Relaxed structures from a DFT study of Au on Si's site at the Frank partial of interstitial type in Si (Fd-3m)

They can include metastable forms and reference structures, such as a clean host or a free molecule. Learned potentials proposed many of the starting structures, and made any amorphous part.

The defect in the dipole's cell (AuSi623, charge -1), relaxed in r2SCAN:
624
Lattice="20.0514 -20.3168 -0.0005 20.2121 20.3168 -0.0013 0 0 15.3992" pbc="T T T"
Si 25.357 -12.393 0.02
Si 18.659 -9.748 0.023
Si 14.125 -9.151 0.011
Si 20.907 -9.002 0.04
Si 14.138 -6.763 0.047
Si 25.591 6.772 0.026
Si 18.801 9.025 0.034
Si 21.051 9.771 0.014
Si 14.333 12.4 0.016
Si 25.376 -10.049 0.054
Si 27.66 -9.518 0.093
Si 27.659 -7.134 0.103
Si 20.934 -6.651 0.074
Si 29.918 -6.543 0.109
Si 23.214 -5.963 0.089
Si 16.373 -5.891 0.068
Si 29.935 -4.138 0.139
Si 23.266 -3.587 0.12
Si 16.386 -3.512 0.116
Si 25.559 -2.882 0.137
Si 11.797 -2.809 0.122
Si 18.666 -2.734 0.121
Si 21.057 2.751 0.114
Si 27.98 2.829 0.092
Si 23.344 3.523 0.096
Si 16.458 3.605 0.133
Si 23.351 5.906 0.055
Si 16.501 5.981 0.094
Si 9.777 6.559 0.128
Si 18.781 6.672 0.072
Si 12.042 7.143 0.113
Si 12.039 9.525 0.093
Si 14.324 10.057 0.054
Si 25.619 -0.465 0.218
Si 18.72 -0.363 0.183
Si 20.999 0.378 0.174
Si 14.169 2.896 0.163
Si 9.755 4.162 0.176
Si 27.912 0.331 0.345
Si 14.173 0.475 0.277
Si 11.909 -0.293 0.429
Si 8.287 -1.337 1.478
Si 5.998 -1.137 1.605
Si 31.453 1.412 1.56
Si 33.751 -1.08 1.673
Si 5.93 1.125 1.662
Si 33.734 1.19 1.7
Si 3.818 1.954 1.748
Si 37.755 1.989 1.74
Si 22.061 18.353 1.736
Si 19.696 -19.14 1.762
Si 6.381 -4.77 1.843
Si 8.498 -3.632 1.844
Si 35.848 -1.932 1.76
Si 22.118 16.01 1.837
Si 19.91 19.165 1.754
Si 24.112 -16.064 1.876
Si 17.563 -15.987 1.858
Si 19.757 -15.201 1.87
Si 26.441 -13.254 1.944
Si 13.095 -13.186 1.883
Si 19.758 -12.869 1.907
Si 15.276 -12.216 1.9
Si 21.991 -12.143 1.924
Si 15.281 -9.861 1.933
Si 10.815 -9.566 1.899
Si 10.856 -7.189 1.894
Si 33.337 -4.742 1.912
Si 35.625 -4.233 1.876
Si 31.22 3.697 1.868
Si 6.357 4.737 1.901
Si 33.336 4.811 1.858
Si 28.877 7.189 1.868
Si 22.203 9.029 1.94
Si 28.905 9.576 1.885
Si 24.434 9.881 1.919
Si 17.698 12.17 1.91
Si 24.433 12.241 1.885
Si 19.935 12.889 1.895
Si 26.616 13.22 1.868
Si 13.255 13.252 1.947
Si 19.922 15.221 1.853
Si 28.742 -10.441 2.022
Si 22.016 -9.807 1.961
Si 24.29 -9.181 1.981
Si 17.509 -9.009 1.951
Si 31 -7.486 2.022
Si 24.314 -6.816 2.012
Si 17.526 -6.648 1.988
Si 26.594 -6.199 2.032
Si 12.978 -6.026 1.975
Si 19.79 -5.875 2.002
Si 12.966 -3.59 2.037
Si 19.826 -3.511 2.038
Si 22.118 -2.783 2.047
Si 15.228 -2.732 2.048
Si 24.509 2.749 2.025
Si 19.898 3.53 2.035
Si 26.777 3.604 2.004
Si 19.928 5.895 1.998
Si 26.749 6.04 1.958
Si 13.111 6.207 2.041
Si 22.194 6.665 1.976
Si 15.393 6.827 2.016
Si 8.694 7.495 2.037
Si 15.413 9.19 1.98
Si 17.685 9.83 1.953
Si 10.955 10.448 2.019
Si 26.636 -3.792 2.061
Si 28.912 -3.144 2.107
Si 22.168 -0.406 2.09
Si 17.575 0.424 2.113
Si 24.453 0.35 2.118
Si 17.606 2.8 2.058
Si 10.791 3.155 2.135
Si 13.072 3.8 2.079
Si 15.306 -0.337 2.172
Si 28.85 -0.704 2.38
Si 10.864 0.718 2.43
Si 8.807 -0.064 3.342
Si 30.871 0.081 3.347
Si 5.017 -1.928 3.551
Si 32.543 -1.581 3.578
Si 7.123 1.595 3.587
Si 20.722 -18.344 3.695
Si 2.859 -1.159 3.654
Si 36.841 -1.134 3.688
Si 2.812 1.155 3.674
Si 36.814 1.181 3.691
Si 34.667 1.948 3.658
Si 18.922 18.358 3.696
Si 20.829 -16.002 3.789
Si 23.045 -15.267 3.806
Si 16.472 -15.219 3.788
Si 23.078 -12.952 3.846
Si 16.436 -12.898 3.822
Si 18.648 -12.094 3.836
Si 11.96 -10.222 3.827
Si 9.707 -6.538 3.809
Si 5.175 -4.219 3.759
Si 9.722 -4.147 3.793
Si 32.25 -3.868 3.821
Si 7.439 3.877 3.823
Si 29.979 4.181 3.804
Si 34.518 4.242 3.78
Si 29.999 6.567 3.811
Si 32.133 7.732 3.81
Si 25.591 9.174 3.849
Si 27.755 10.237 3.813
Si 21.05 12.112 3.824
Si 27.788 12.605 3.796
Si 23.264 12.917 3.807
Si 16.614 12.962 3.841
Si 23.218 15.24 3.767
Si 16.639 15.277 3.802
Si 18.855 16.015 3.781
Si 25.357 -12.395 3.87
Si 25.375 -10.052 3.904
Si 18.654 -9.754 3.872
Si 27.659 -9.523 3.944
Si 14.121 -9.157 3.861
Si 20.901 -9.008 3.889
Si 14.136 -6.766 3.896
Si 20.927 -6.657 3.924
Si 23.205 -5.97 3.939
Si 16.372 -5.894 3.916
Si 23.339 3.527 3.945
Si 23.347 5.909 3.905
Si 16.503 5.98 3.943
Si 18.783 6.673 3.92
Si 25.584 6.781 3.881
Si 18.802 9.026 3.881
Si 12.039 9.522 3.941
Si 21.053 9.77 3.863
Si 14.325 10.051 3.905
Si 14.337 12.393 3.871
Si 27.656 -7.141 3.954
Si 29.92 -6.557 3.963
Si 29.938 -4.16 3.999
Si 23.25 -3.593 3.973
Si 16.386 -3.514 3.963
Si 25.536 -2.886 3.993
Si 11.796 -2.81 3.972
Si 18.666 -2.735 3.967
Si 18.725 -0.363 4.023
Si 21.007 0.379 4.009
Si 21.055 2.753 3.962
Si 27.913 2.828 3.958
Si 14.169 2.895 4.012
Si 16.459 3.604 3.981
Si 9.754 4.16 4.025
Si 9.776 6.557 3.977
Si 12.041 7.14 3.962
Si 25.536 -0.462 4.094
Si 14.171 0.474 4.124
Si 27.795 0.305 4.228
Si 11.908 -0.294 4.277
Si 8.281 -1.337 5.328
Si 31.378 1.353 5.332
Si 5.992 -1.137 5.456
Si 33.725 -1.112 5.521
Si 5.916 1.124 5.52
Si 33.659 1.15 5.531
Si 19.731 -19.144 5.634
Si 35.835 -1.939 5.608
Si 3.798 1.95 5.612
Si 37.8 1.985 5.631
Si 22.076 18.349 5.595
Si 19.929 19.161 5.619
Si 24.112 -16.069 5.728
Si 17.561 -15.99 5.707
Si 19.755 -15.203 5.719
Si 13.085 -13.201 5.733
Si 15.267 -12.226 5.75
Si 10.856 -7.193 5.745
Si 6.38 -4.773 5.695
Si 35.619 -4.241 5.724
Si 8.495 -3.632 5.694
Si 31.196 3.65 5.704
Si 33.312 4.79 5.709
Si 28.852 7.212 5.748
Si 28.894 9.59 5.748
Si 24.432 12.243 5.739
Si 19.94 12.884 5.748
Si 26.618 13.214 5.72
Si 19.932 15.216 5.709
Si 22.126 16.007 5.69
Si 26.439 -13.258 5.794
Si 19.755 -12.872 5.757
Si 21.989 -12.147 5.774
Si 15.275 -9.869 5.783
Si 22.011 -9.812 5.811
Si 10.814 -9.572 5.753
Si 24.285 -9.187 5.83
Si 17.503 -9.016 5.8
Si 17.519 -6.654 5.838
Si 12.978 -6.028 5.825
Si 33.325 -4.731 5.75
Si 6.356 4.733 5.752
Si 19.928 5.897 5.849
Si 26.732 6.042 5.817
Si 22.195 6.666 5.83
Si 22.203 9.03 5.793
Si 15.414 9.185 5.83
Si 17.689 9.82 5.807
Si 24.434 9.884 5.774
Si 17.705 12.156 5.769
Si 13.251 13.258 5.79
Si 28.74 -10.448 5.871
Si 31 -7.502 5.871
Si 24.306 -6.824 5.861
Si 26.586 -6.209 5.881
Si 19.781 -5.882 5.851
Si 26.621 -3.802 5.908
Si 12.966 -3.592 5.886
Si 19.813 -3.518 5.889
Si 22.099 -2.789 5.899
Si 15.229 -2.733 5.896
Si 22.123 -0.411 5.948
Si 24.481 2.746 5.885
Si 17.607 2.8 5.908
Si 19.898 3.532 5.886
Si 26.743 3.602 5.877
Si 13.072 3.799 5.928
Si 13.111 6.206 5.89
Si 15.394 6.823 5.865
Si 8.692 7.49 5.887
Si 10.956 10.437 5.869
Si 28.898 -3.159 5.954
Si 15.306 -0.338 6.018
Si 24.386 0.348 5.984
Si 17.576 0.423 5.957
Si 10.791 3.155 5.985
Si 28.812 -0.72 6.229
Si 10.869 0.717 6.279
Si 8.812 -0.066 7.188
Si 30.842 0.077 7.179
Si 5.019 -1.927 7.407
Si 32.517 -1.587 7.433
Si 7.133 1.595 7.431
Si 2.862 -1.159 7.515
Si 36.823 -1.136 7.537
Si 2.795 1.154 7.548
Si 36.766 1.178 7.538
Si 34.607 1.937 7.49
Si 18.91 18.359 7.547
Si 20.699 -18.348 7.587
Si 20.824 -16.006 7.64
Si 16.464 -15.227 7.635
Si 5.175 -4.218 7.611
Si 9.722 -4.146 7.641
Si 34.509 4.233 7.626
Si 23.217 15.242 7.624
Si 18.853 16.016 7.629
Si 23.042 -15.271 7.655
Si 23.074 -12.957 7.696
Si 16.43 -12.905 7.671
Si 25.353 -12.401 7.72
Si 18.642 -12.101 7.685
Si 11.961 -10.233 7.679
Si 18.648 -9.76 7.722
Si 14.119 -9.161 7.712
Si 20.896 -9.014 7.738
Si 14.135 -6.769 7.747
Si 9.707 -6.536 7.658
Si 32.237 -3.875 7.67
Si 7.44 3.878 7.673
Si 29.977 4.156 7.656
Si 30.003 6.549 7.662
Si 25.586 6.778 7.747
Si 32.134 7.717 7.665
Si 18.802 9.026 7.739
Si 25.591 9.172 7.705
Si 21.053 9.77 7.716
Si 27.754 10.237 7.681
Si 21.049 12.112 7.679
Si 14.337 12.393 7.713
Si 27.789 12.605 7.654
Si 23.263 12.919 7.661
Si 16.613 12.962 7.691
Si 16.638 15.276 7.651
Si 25.369 -10.059 7.753
Si 27.654 -9.532 7.792
Si 27.648 -7.153 7.802
Si 20.919 -6.664 7.773
Si 29.914 -6.575 7.807
Si 23.195 -5.98 7.788
Si 16.369 -5.897 7.767
Si 29.925 -4.185 7.838
Si 23.234 -3.604 7.821
Si 16.383 -3.516 7.814
Si 25.517 -2.904 7.84
Si 11.797 -2.809 7.821
Si 18.661 -2.737 7.819
Si 21.049 2.752 7.818
Si 27.9 2.816 7.817
Si 23.334 3.527 7.81
Si 16.46 3.603 7.832
Si 23.346 5.909 7.762
Si 16.503 5.979 7.794
Si 9.777 6.557 7.828
Si 18.783 6.672 7.774
Si 12.042 7.139 7.812
Si 12.04 9.52 7.792
Si 14.324 10.051 7.751
Si 25.491 -0.48 7.933
Si 18.707 -0.365 7.876
Si 20.978 0.379 7.865
Si 14.17 2.896 7.862
Si 9.755 4.16 7.876
Si 14.176 0.475 7.974
Si 11.913 -0.293 8.126
Si 27.737 0.283 8.059
Si 8.29 -1.337 9.177
Si 31.339 1.326 9.176
Si 6.002 -1.137 9.306
Si 33.708 -1.1 9.364
Si 5.936 1.124 9.365
Si 33.628 1.166 9.409
Si 22.06 18.355 9.448
Si 19.64 -19.14 9.508
Si 6.381 -4.769 9.545
Si 8.499 -3.632 9.544
Si 35.817 -1.933 9.461
Si 3.825 1.953 9.456
Si 37.677 1.976 9.527
Si 22.116 16.012 9.542
Si 19.908 19.165 9.474
Si 24.112 -16.065 9.579
Si 17.549 -15.998 9.556
Si 19.746 -15.212 9.566
Si 26.44 -13.256 9.644
Si 13.09 -13.219 9.589
Si 19.746 -12.88 9.607
Si 15.266 -12.232 9.6
Si 21.98 -12.156 9.623
Si 15.275 -9.873 9.634
Si 10.815 -9.568 9.6
Si 10.856 -7.19 9.591
Si 33.33 -4.744 9.587
Si 35.618 -4.236 9.569
Si 31.2 3.629 9.558
Si 6.357 4.736 9.602
Si 33.322 4.766 9.57
Si 28.881 7.178 9.619
Si 22.202 9.029 9.645
Si 28.906 9.567 9.606
Si 24.432 9.884 9.626
Si 17.697 12.17 9.628
Si 24.432 12.243 9.59
Si 19.935 12.889 9.6
Si 26.615 13.221 9.571
Si 13.252 13.25 9.634
Si 19.921 15.221 9.564
Si 28.74 -10.445 9.722
Si 22.002 -9.822 9.66
Si 24.275 -9.201 9.68
Si 17.503 -9.018 9.651
Si 31 -7.5 9.721
Si 24.29 -6.843 9.71
Si 17.519 -6.656 9.688
Si 26.566 -6.238 9.729
Si 12.979 -6.026 9.674
Si 19.781 -5.884 9.703
Si 12.966 -3.591 9.736
Si 19.813 -3.52 9.74
Si 15.229 -2.732 9.747
Si 24.496 2.741 9.74
Si 19.895 3.53 9.741
Si 19.927 5.894 9.702
Si 26.751 6.029 9.673
Si 13.111 6.207 9.742
Si 22.192 6.666 9.684
Si 15.393 6.826 9.715
Si 8.693 7.492 9.737
Si 15.412 9.19 9.681
Si 17.685 9.83 9.662
Si 10.955 10.439 9.719
Si 26.586 -3.845 9.753
Si 28.851 -3.219 9.779
Si 22.099 -2.792 9.752
Si 22.107 -0.413 9.795
Si 24.361 0.345 9.825
Si 17.575 0.423 9.816
Si 17.604 2.8 9.761
Si 10.793 3.155 9.835
Si 26.774 3.589 9.76
Si 13.073 3.8 9.779
Si 15.306 -0.337 9.873
Si 28.713 -0.811 10.004
Si 10.872 0.718 10.129
Si 30.735 -0.097 10.91
Si 8.817 -0.066 11.039
Si 5.021 -1.927 11.252
Si 32.498 -1.619 11.262
Si 7.14 1.595 11.283
Si 20.721 -18.344 11.403
Si 2.865 -1.158 11.358
Si 36.803 -1.115 11.389
Si 2.812 1.155 11.376
Si 36.581 1.19 11.441
Si 18.889 18.37 11.402
Si 20.822 -16.002 11.489
Si 23.04 -15.267 11.505
Si 16.456 -15.242 11.483
Si 23.075 -12.953 11.546
Si 16.426 -12.914 11.522
Si 18.637 -12.105 11.534
Si 11.97 -10.213 11.523
Si 9.709 -6.538 11.508
Si 5.175 -4.216 11.46
Si 9.724 -4.147 11.492
Si 32.246 -3.899 11.503
Si 34.345 1.868 11.51
Si 7.442 3.879 11.523
Si 34.51 4.188 11.493
Si 30.063 6.524 11.533
Si 32.149 7.749 11.511
Si 27.753 10.241 11.522
Si 21.048 12.114 11.528
Si 27.789 12.608 11.499
Si 23.262 12.92 11.51
Si 23.217 15.243 11.47
Si 16.614 15.31 11.519
Si 18.838 16.026 11.483
Si 25.355 -12.397 11.57
Si 25.372 -10.054 11.603
Si 18.648 -9.763 11.572
Si 27.656 -9.526 11.644
Si 14.127 -9.148 11.561
Si 20.895 -9.017 11.589
Si 14.14 -6.761 11.595
Si 20.918 -6.667 11.625
Si 23.194 -5.985 11.639
Si 16.374 -5.89 11.617
Si 30.081 4.115 11.571
Si 23.349 5.905 11.61
Si 16.501 5.98 11.644
Si 18.781 6.672 11.623
Si 25.588 6.775 11.589
Si 18.801 9.025 11.587
Si 25.593 9.171 11.553
Si 12.039 9.524 11.643
Si 21.051 9.772 11.566
Si 14.324 10.056 11.603
Si 14.333 12.399 11.566
Si 16.603 12.988 11.551
Si 27.653 -7.146 11.652
Si 29.916 -6.564 11.657
Si 29.933 -4.17 11.678
Si 23.235 -3.613 11.675
Si 16.386 -3.512 11.665
Si 25.515 -2.916 11.689
Si 11.798 -2.81 11.672
Si 18.665 -2.735 11.671
Si 18.718 -0.363 11.734
Si 20.995 0.378 11.728
Si 21.054 2.75 11.668
Si 27.991 2.765 11.684
Si 14.169 2.896 11.713
Si 23.338 3.523 11.656
Si 16.458 3.605 11.683
Si 9.756 4.162 11.725
Si 9.777 6.559 11.677
Si 12.042 7.142 11.663
Si 25.458 -0.506 11.759
Si 14.175 0.475 11.827
Si 27.687 0.272 11.852
Si 11.912 -0.293 11.978
Si 30.398 1.252 12.807
Si 8.288 -1.337 13.027
Si 6 -1.136 13.154
Si 33.598 -0.93 13.177
Si 5.933 1.125 13.212
Si 19.691 -19.141 13.316
Si 35.719 -1.822 13.297
Si 3.82 1.954 13.299
Si 37.745 1.976 13.305
Si 22.068 18.352 13.291
Si 19.922 19.167 13.312
Si 24.112 -16.064 13.427
Si 17.552 -15.996 13.405
Si 19.747 -15.203 13.417
Si 13.13 -13.121 13.431
Si 10.817 -9.569 13.447
Si 10.859 -7.191 13.442
Si 6.381 -4.769 13.393
Si 33.309 -4.736 13.446
Si 35.574 -4.154 13.421
Si 8.498 -3.633 13.393
Au 32.853 1.381 13.404
Si 31.438 3.538 13.428
Si 33.39 4.9 13.413
Si 28.875 7.199 13.435
Si 28.904 9.58 13.443
Si 24.432 12.243 13.437
Si 19.934 12.891 13.448
Si 26.616 13.22 13.418
Si 19.921 15.224 13.408
Si 22.119 16.01 13.389
Si 26.441 -13.255 13.494
Si 19.754 -12.871 13.456
Si 15.299 -12.182 13.45
Si 21.989 -12.142 13.473
Si 15.297 -9.838 13.483
Si 22.017 -9.805 13.51
Si 24.294 -9.175 13.53
Si 17.518 -8.996 13.501
Si 17.53 -6.64 13.539
Si 12.98 -6.025 13.524
Si 6.357 4.736 13.451
Si 19.927 5.895 13.55
Si 26.758 6.021 13.506
Si 22.193 6.666 13.529
Si 22.203 9.029 13.492
Si 15.412 9.19 13.53
Si 17.685 9.826 13.507
Si 24.432 9.884 13.472
Si 17.699 12.165 13.468
Si 13.249 13.256 13.489
Si 28.74 -10.444 13.573
Si 30.997 -7.492 13.573
Si 24.324 -6.807 13.559
Si 26.61 -6.18 13.579
Si 19.789 -5.873 13.553
Si 26.667 -3.76 13.603
Si 12.967 -3.59 13.587
Si 19.821 -3.511 13.592
Si 28.963 -3.091 13.622
Si 22.108 -2.787 13.603
Si 15.229 -2.732 13.598
Si 24.51 2.736 13.58
Si 17.605 2.8 13.61
Si 19.896 3.53 13.589
Si 26.783 3.576 13.565
Si 13.072 3.8 13.629
Si 13.111 6.208 13.591
Si 15.392 6.827 13.566
Si 8.694 7.494 13.587
Si 10.954 10.445 13.571
Si 22.143 -0.411 13.66
Si 15.306 -0.337 13.724
Si 24.416 0.338 13.694
Si 17.575 0.424 13.666
Si 10.792 3.156 13.685
Si 28.958 -0.578 13.805
Si 10.869 0.718 13.979
Si 8.814 -0.066 14.889
Si 31.169 0.224 14.903
Si 5.021 -1.927 15.101
Si 32.593 -1.64 15.136
Si 7.136 1.595 15.132
Si 34.518 1.949 15.104
Si 20.721 -18.342 15.242
Si 2.865 -1.158 15.205
Si 36.803 -1.107 15.218
Si 2.811 1.156 15.222
Si 36.694 1.207 15.21
Si 18.888 18.371 15.229
Si 20.824 -16.001 15.336
Si 16.477 -15.214 15.341
Si 5.175 -4.217 15.308
Si 9.723 -4.147 15.341
Si 30.075 4.126 15.294
Si 34.533 4.242 15.329
Si 30.041 6.524 15.331
Si 27.789 12.609 15.347
Si 23.218 15.242 15.318
Si 16.616 15.31 15.33
Si 18.84 16.027 15.325
Si 23.042 -15.265 15.354
Si 23.078 -12.95 15.395
Si 16.442 -12.892 15.371
Si 18.652 -12.088 15.386
Si 11.964 -10.218 15.377
Si 9.708 -6.537 15.357
Si 32.251 -3.903 15.388
Si 7.441 3.879 15.373
Si 32.144 7.741 15.355
Si 25.594 9.169 15.396
Si 27.754 10.242 15.365
Si 21.049 12.114 15.374
Si 23.263 12.92 15.358
Si 16.604 12.987 15.38
